Computed properties of K2CdGeSe3S (Cmc21)

K2CdGeSe3S was modelled from K2CdGeSe4 (I-42m; itself a constructed crystal) by replacing 25% of the Se by S in an ordered pattern, then rearranging the S and Se atoms into a pattern of space group Cmc21.

We optimised the atoms and lattice with plane-wave HSE06 in VASP, keeping the symmetry. For comparison we relaxed it with r2SCAN (VASP) and the machine-learned potential PET-OMat-S.

Computing times, on virtual CPUs of a shared Intel Xeon server
Method | k-points | One run
HSE06 (VASP) | 3×2×2 | not given
r2SCAN (VASP) | 4×3×3 | not given
revTPSS (VASP) | 4×3×3 | not given
TASK (GPAW) | 4×3×3 | 7.9 min on 4 CPUs
Hartree-Fock (VASP) | 2×2×2 | not given
PET-OMat-S | n/a | under 1 s on 1 CPU
One run is the wall time to compute the 16-atom cell from scratch, at fixed geometry with those k-points, plus any analysis of its bands, orbitals and charges, which differs between methods. Semilocal runs correct the energies, forces and stresses of HSE06 (VASP) for a coarse k-mesh, and a single run's time leaves them out.

The formation energy's elemental references include the S8 molecule. The HSE06 k-mesh is coarse, which can put its gap about 0.05 eV off.

data_K2CdGeSe3S
_symmetry_space_group_name_H-M 'Cmc21'
_symmetry_Int_Tables_number 36
_cell_length_a 11.333
_cell_length_b 11.444
_cell_length_c 6.812
_cell_angle_alpha 90
_cell_angle_beta 90
_cell_angle_gamma 90
loop_
_atom_site_label
_atom_site_fract_x
_atom_site_fract_y
_atom_site_fract_z
K1 0.259 0.0028 0.4933
Ge1 0 0.2502 0.4922
S1 0 0.4005 0.2827
Se1 0 0.0845 0.2828
Se2 0.3367 0.2479 0.2113
Cd1 0 0.2461 0.9987

Ge has 1 S at 2.23 and 3 Se at 2.37 to 2.38 Å.

Property | HSE06 | r2SCAN | PET-OMat-S
Band gap (eV) | 3.00 | 2.27 | n/a
Formation energy (eV/atom) | −0.913 | −0.974 | −0.816
Volume per atom (Å³) | 27.61 | 27.07 | 28.32
Bulk modulus (GPa) | n/a | n/a | 20
Harmonic-mean electron mass (m_e) | n/a | 0.510 | n/a

In HSE06 the gap is nearly direct in this ordered cell; the conduction edge is mainly Ge s and Se p. Hartree-Fock typically makes a semiconductor's gap 5.9 eV too wide. Hartree-Fock in the program VASP disagrees on the band gap, giving 9.12 eV.

At 0 K, PET-OMat-S finds no imaginary vibration in a supercell of 32 atoms.